Relaxed structures from a DFT study of the bcc W(110) / C40 TaSi2(0001) junction

They can include metastable forms and reference structures, such as a clean host or a free molecule. Learned potentials proposed many of the starting structures, and made any amorphous part.

The stack (40 Si, 20 Ta and 55 W atoms), relaxed in r2SCAN under constraints:
115
Lattice="8.2533 0 0 0.3049 9.5203 0 0 0 34" pbc="T T F"
W 1.514 0.433 6.5
W 4.543 1.298 6.5
W 7.572 2.164 6.5
W 2.348 3.029 6.5
W 5.377 3.895 6.5
W 0.152 4.76 6.5
W 3.181 5.626 6.5
W 6.21 6.491 6.5
W 0.986 7.357 6.5
W 4.015 8.222 6.5
W 7.044 9.088 6.5
W 0 0 8.735
W 3.029 0.865 8.735
W 6.058 1.731 8.735
W 0.833 2.596 8.735
W 3.862 3.462 8.735
W 6.891 4.327 8.735
W 1.667 5.193 8.735
W 4.696 6.058 8.735
W 7.725 6.924 8.735
W 2.5 7.789 8.735
W 5.529 8.655 8.735
W 1.511 0.442 10.977
W 4.541 1.295 10.974
W 7.572 2.162 10.975
W 2.343 3.032 10.977
W 5.375 3.893 10.97
W 0.152 4.76 10.973
W 3.183 5.628 10.97
W 6.215 6.488 10.977
W 0.987 7.358 10.975
W 4.017 8.225 10.974
W 7.047 9.078 10.977
W 0 0 13.197
W 3.031 0.878 13.216
W 6.044 1.711 13.178
W 0.821 2.608 13.217
W 3.848 3.47 13.192
W 6.892 4.323 13.2
W 1.666 5.197 13.2
W 4.71 6.05 13.192
W 7.737 6.912 13.218
W 2.514 7.809 13.178
W 5.527 8.642 13.217
W 1.517 0.507 15.431
W 4.501 1.307 15.442
W 7.458 2.089 15.382
W 5.37 3.874 15.371
W 3.189 5.647 15.371
W 1.101 7.432 15.384
W 4.056 8.214 15.442
W 7.041 9.014 15.433
W 2.292 3.107 15.504
W 0.153 4.76 15.5
W 6.266 6.413 15.504
Si 5.707 2.366 17.562
Si 6.98 4.715 17.59
Si 1.577 4.793 17.593
Si 2.857 7.142 17.565
Si 6.961 0.118 17.819
Si 2.967 2.293 17.764
Ta 0.234 2.36 17.83
Ta 4.279 4.755 17.804
Ta 8.324 7.147 17.831
Si 5.591 7.214 17.769
Si 1.596 9.387 17.811
Ta 4.434 9.515 17.855
Si 0.892 3.595 19.949
Ta 6.311 3.576 19.895
Ta 2.249 5.932 19.895
Ta 2.11 1.177 19.973
Si 4.967 1.202 19.974
Si 7.551 1.209 19.986
Si 3.489 3.547 19.953
Si 7.667 5.913 19.95
Si 5.071 5.959 19.954
Si 1.009 8.299 19.985
Si 3.593 8.307 19.973
Ta 6.449 8.33 19.976
Si 5.536 0.05 22.17
Si 6.919 2.344 22.163
Si 1.488 2.429 22.167
Ta 4.202 2.385 22.166
Si 2.867 4.714 22.152
Ta 0.153 4.753 22.163
Si 5.692 4.793 22.152
Ta 4.357 7.123 22.166
Si 7.071 7.078 22.168
Si 1.64 7.164 22.163
Ta 0.305 9.514 22.167
Si 3.023 9.458 22.17
Si 6.851 0.052 24.354
Si 5.606 2.316 24.354
Ta 0.077 2.374 24.357
Si 2.801 2.432 24.354
Si 1.556 4.696 24.354
Ta 4.28 4.754 24.357
Si 7.004 4.812 24.354
Ta 0.229 7.134 24.357
Si 5.758 7.076 24.354
Si 2.953 7.192 24.354
Si 1.708 9.456 24.354
Ta 4.432 9.514 24.357
Ta 2.102 1.184 26.53
Si 4.921 1.193 26.536
Si 7.537 1.174 26.536
Si 0.87 3.573 26.536
Si 3.486 3.554 26.536
Ta 6.305 3.564 26.53
Ta 2.254 5.944 26.53
Si 7.689 5.934 26.536
Si 5.073 5.954 26.536
Si 1.023 8.334 26.536
Si 3.639 8.314 26.536
Ta 6.457 8.324 26.53

The stack (40 Si, 20 Ta and 55 W atoms), relaxed in r2SCAN under constraints:
115
Lattice="8.2533 0 0 0.3049 9.5203 0 0 0 34" pbc="T T F"
W 1.514 0.433 6.5
W 4.543 1.298 6.5
W 7.572 2.164 6.5
W 2.348 3.029 6.5
W 5.377 3.895 6.5
W 0.152 4.76 6.5
W 3.181 5.626 6.5
W 6.21 6.491 6.5
W 0.986 7.357 6.5
W 4.015 8.222 6.5
W 7.044 9.088 6.5
W 0 0 8.735
W 3.029 0.865 8.735
W 6.058 1.731 8.735
W 0.833 2.596 8.735
W 3.862 3.462 8.735
W 6.891 4.327 8.735
W 1.667 5.193 8.735
W 4.696 6.058 8.735
W 7.725 6.924 8.735
W 2.5 7.789 8.735
W 5.529 8.655 8.735
W 1.508 0.43 10.972
W 4.542 1.291 10.964
W 7.57 2.165 10.969
W 2.352 3.03 10.968
W 5.381 3.899 10.966
W 0.154 4.772 10.971
W 3.186 5.627 10.978
W 6.216 6.493 10.987
W 0.985 7.362 10.982
W 4.015 8.215 10.979
W 7.046 9.084 10.98
W 3.011 0.846 13.192
W 6.052 1.724 13.172
W 0.835 2.609 13.16
W 3.874 3.452 13.172
W 6.904 4.333 13.206
W 1.666 5.225 13.191
W 4.714 6.053 13.225
W 7.73 6.943 13.241
W 2.498 7.785 13.22
W 5.53 8.651 13.211
W 8.553 9.51 13.221
W 2.347 3.034 15.334
W 4.501 1.284 15.369
W 7.587 2.178 15.36
W 5.407 3.827 15.427
W 0.2 4.794 15.394
W 3.225 5.543 15.436
W 3.964 8.181 15.439
W 1.47 0.556 15.463
W 6.233 6.503 15.45
W 6.999 9.135 15.465
W 1.013 7.451 15.615
Si 5.988 1.73 17.367
Si 2.436 8.826 17.541
Si 1.765 4.067 17.611
Si 0.407 1.899 17.653
Si 4.331 4.208 17.662
Si 0.526 6.154 17.704
Si 7.912 8.345 17.737
Ta 5.311 8.77 17.727
Ta 3.033 1.704 17.838
Ta 7.167 4.1 17.79
Si 5.726 6.207 17.876
Ta 3.142 6.484 17.953
Si 1.547 1.667 19.946
Ta 7.091 1.773 19.938
Ta 7.314 6.588 19.915
Si 0.521 8.998 19.918
Si 4.436 1.771 20.012
Si 5.717 4.031 19.951
Ta 3.049 4.112 19.976
Si 0.373 4.224 19.963
Si 1.703 6.445 20.024
Si 4.618 6.696 20.019
Ta 3.238 8.943 20.007
Si 6.071 8.951 20.136
Si 7.717 0.535 22.188
Si 2.321 0.641 22.197
Ta 5.019 0.593 22.241
Si 3.659 2.898 22.182
Ta 0.967 2.957 22.156
Si 6.541 3.019 22.162
Ta 5.174 5.335 22.16
Si 7.854 5.278 22.166
Si 2.487 5.394 22.188
Ta 1.123 7.741 22.185
Si 3.823 7.685 22.199
Si 6.705 7.781 22.211
Si 6.426 0.529 24.369
Ta 0.897 0.587 24.372
Si 3.621 0.645 24.369
Si 2.376 2.909 24.369
Ta 5.1 2.967 24.372
Si 7.824 3.026 24.369
Ta 1.049 5.347 24.372
Si 6.579 5.289 24.369
Si 3.774 5.406 24.369
Si 2.528 7.669 24.369
Ta 5.252 7.728 24.372
Si 7.976 7.786 24.369
Ta 7.125 1.777 26.545
Ta 3.075 4.157 26.545
Ta 7.277 6.537 26.545
Ta 3.227 8.918 26.545
Si 1.69 1.787 26.551
Si 4.306 1.768 26.551
Si 0.256 4.148 26.551
Si 5.893 4.167 26.551
Si 1.843 6.547 26.551
Si 4.459 6.528 26.551
Si 0.409 8.908 26.551
Si 6.046 8.927 26.551

The stack (40 Si, 20 Ta and 54 W atoms), relaxed in r2SCAN under constraints:
114
Lattice="8.2533 0 0 0.3049 9.5203 0 0 0 34" pbc="T T F"
W 1.514 0.433 6.5
W 4.543 1.298 6.5
W 7.572 2.164 6.5
W 2.348 3.029 6.5
W 5.377 3.895 6.5
W 0.152 4.76 6.5
W 3.181 5.626 6.5
W 6.21 6.491 6.5
W 0.986 7.357 6.5
W 4.015 8.222 6.5
W 7.044 9.088 6.5
W 0 0 8.735
W 3.029 0.865 8.735
W 6.058 1.731 8.735
W 0.833 2.596 8.735
W 3.862 3.462 8.735
W 6.891 4.327 8.735
W 1.667 5.193 8.735
W 4.696 6.058 8.735
W 7.725 6.924 8.735
W 2.5 7.789 8.735
W 5.529 8.655 8.735
W 1.515 0.439 10.968
W 4.549 1.301 10.973
W 7.582 2.161 10.969
W 2.356 3.035 10.964
W 5.389 3.893 10.989
W 0.153 4.76 10.978
W 3.17 5.628 10.989
W 6.202 6.485 10.964
W 0.977 7.359 10.969
W 4.009 8.219 10.973
W 7.044 9.081 10.968
W 0 0 13.193
W 3.035 0.882 13.168
W 6.09 1.72 13.19
W 0.865 2.623 13.195
W 3.88 3.476 13.22
W 6.919 4.32 13.229
W 1.64 5.2 13.229
W 4.679 6.045 13.22
W 7.694 6.897 13.195
W 2.468 7.8 13.19
W 5.524 8.638 13.168
W 1.546 0.451 15.396
W 4.607 1.261 15.364
W 7.748 2.162 15.419
W 2.48 3.127 15.416
W 6.078 6.394 15.416
W 0.811 7.359 15.418
W 3.953 8.26 15.365
W 7.014 9.069 15.395
W 5.554 3.764 15.461
W 3.005 5.757 15.461
Si 1.327 2.311 17.495
Ta 8.404 4.759 17.48
Si 7.229 7.208 17.496
Si 5.406 0.028 17.578
Si 3.149 9.489 17.58
Ta 8.252 -0.001 17.685
Si 6.826 2.467 17.657
Si 2.914 4.674 17.69
Si 5.642 4.845 17.691
Si 1.727 7.05 17.658
Ta 4.153 2.418 17.835
Ta 4.401 7.099 17.836
Si 0.788 1.185 19.839
Ta 6.223 1.218 19.843
Si 7.627 3.592 19.779
Si 0.928 5.925 19.78
Ta 2.332 8.3 19.843
Si 7.767 8.332 19.839
Si 3.359 1.152 19.881
Ta 2.164 3.54 19.85
Si 5.023 3.591 19.917
Si 3.532 5.926 19.918
Ta 6.391 5.977 19.851
Si 5.197 8.366 19.881
Ta 8.325 2.384 22.046
Ta 0.23 7.134 22.046
Si 1.404 0.046 22.061
Si 2.787 2.327 22.066
Si 5.621 2.427 22.066
Si 6.998 4.71 22.052
Si 1.557 4.807 22.052
Ta 4.278 4.759 22.079
Si 2.934 7.091 22.067
Si 5.769 7.19 22.066
Ta 4.43 9.519 22.073
Si 7.152 9.472 22.061
Si 2.723 0.057 24.252
Si 1.477 2.321 24.252
Ta 4.202 2.379 24.255
Si 6.926 2.437 24.252
Si 5.68 4.701 24.252
Si 2.875 4.817 24.252
Ta 8.404 4.759 24.255
Si 1.63 7.081 24.252
Ta 4.354 7.139 24.255
Si 7.078 7.197 24.252
Si 5.833 9.461 24.252
Ta 8.557 9.519 24.255
Si 0.792 1.198 26.434
Si 3.408 1.179 26.434
Ta 6.227 1.189 26.428
Ta 2.176 3.569 26.428
Si 4.995 3.579 26.434
Si 7.611 3.559 26.434
Si 3.561 5.939 26.434
Ta 6.379 5.949 26.428
Si 0.945 5.959 26.434
Ta 2.329 8.329 26.428
Si 5.147 8.339 26.434
Si 7.764 8.32 26.434

One of the parted halves (55 W atoms), relaxed in r2SCAN with the first 22 atoms held:
55
Lattice="8.2533 0 0 0.3049 9.5203 0 0 0 34" pbc="T T F"
W 1.514 0.433 6.5
W 4.543 1.298 6.5
W 7.572 2.164 6.5
W 2.348 3.029 6.5
W 5.377 3.895 6.5
W 0.152 4.76 6.5
W 3.181 5.626 6.5
W 6.21 6.491 6.5
W 0.986 7.357 6.5
W 4.015 8.222 6.5
W 7.044 9.088 6.5
W 0 0 8.735
W 3.029 0.865 8.735
W 6.058 1.731 8.735
W 0.833 2.596 8.735
W 3.862 3.462 8.735
W 6.891 4.327 8.735
W 1.667 5.193 8.735
W 4.696 6.058 8.735
W 7.725 6.924 8.735
W 2.5 7.789 8.735
W 5.529 8.655 8.735
W 1.514 0.433 10.972
W 4.543 1.298 10.972
W 7.572 2.163 10.972
W 2.348 3.029 10.972
W 5.377 3.894 10.972
W 0.152 4.76 10.972
W 3.181 5.625 10.972
W 6.21 6.491 10.972
W 0.986 7.356 10.972
W 4.015 8.222 10.972
W 7.044 9.087 10.973
W 0 0 13.214
W 3.029 0.865 13.214
W 6.058 1.73 13.214
W 0.833 2.596 13.214
W 3.862 3.462 13.214
W 6.891 4.327 13.214
W 1.667 5.193 13.214
W 4.696 6.058 13.214
W 7.725 6.924 13.214
W 2.5 7.789 13.214
W 5.529 8.654 13.214
W 1.514 0.432 15.369
W 4.543 1.298 15.368
W 7.572 2.163 15.368
W 2.347 3.029 15.368
W 5.377 3.894 15.369
W 0.152 4.76 15.369
W 3.182 5.625 15.369
W 6.21 6.491 15.369
W 0.986 7.356 15.369
W 4.014 8.221 15.369
W 7.044 9.087 15.369

One of the parted halves (40 Si and 20 Ta atoms), relaxed in r2SCAN with the first 24 atoms held:
60
Lattice="8.2533 0 0 0.3049 9.5203 0 0 0 34" pbc="T T F"
Si 6.851 0.052 24.354
Si 5.606 2.316 24.354
Ta 0.077 2.374 24.357
Si 2.801 2.432 24.354
Si 1.556 4.696 24.354
Ta 4.28 4.754 24.357
Si 7.004 4.812 24.354
Ta 0.229 7.134 24.357
Si 5.758 7.076 24.354
Si 2.953 7.192 24.354
Si 1.708 9.456 24.354
Ta 4.432 9.514 24.357
Ta 2.102 1.184 26.53
Si 4.921 1.193 26.536
Si 7.537 1.174 26.536
Si 0.87 3.573 26.536
Si 3.486 3.554 26.536
Ta 6.305 3.564 26.53
Ta 2.254 5.944 26.53
Si 7.689 5.934 26.536
Si 5.073 5.954 26.536
Si 1.023 8.334 26.536
Si 3.639 8.314 26.536
Ta 6.457 8.324 26.53
Si 1.452 0.054 17.66
Si 7.094 0.067 17.704
Si 2.751 2.313 17.659
Si 5.362 2.303 17.704
Si 1.605 4.817 17.658
Si 7.248 4.826 17.704
Si 2.904 7.075 17.659
Si 5.515 7.062 17.705
Ta 8.329 2.398 17.893
Ta 4.28 4.731 17.893
Ta 8.481 7.159 17.894
Ta 4.433 9.491 17.893
Ta 6.305 3.564 19.918
Ta 6.458 8.324 19.918
Ta 2.103 1.184 19.978
Si 4.939 1.19 19.955
Si 7.519 1.178 19.955
Si 3.468 3.54 19.956
Si 0.89 3.587 19.956
Ta 2.255 5.944 19.978
Si 7.672 5.938 19.955
Si 5.091 5.95 19.955
Si 1.042 8.348 19.957
Si 3.621 8.301 19.956
Ta 0.003 0.005 22.166
Si 5.539 0.033 22.152
Si 6.919 2.335 22.152
Si 1.48 2.432 22.165
Ta 4.201 2.363 22.167
Si 2.877 4.696 22.165
Ta 0.155 4.765 22.166
Si 5.691 4.793 22.152
Ta 4.353 7.123 22.167
Si 7.071 7.095 22.152
Si 1.632 7.192 22.165
Si 3.029 9.456 22.165
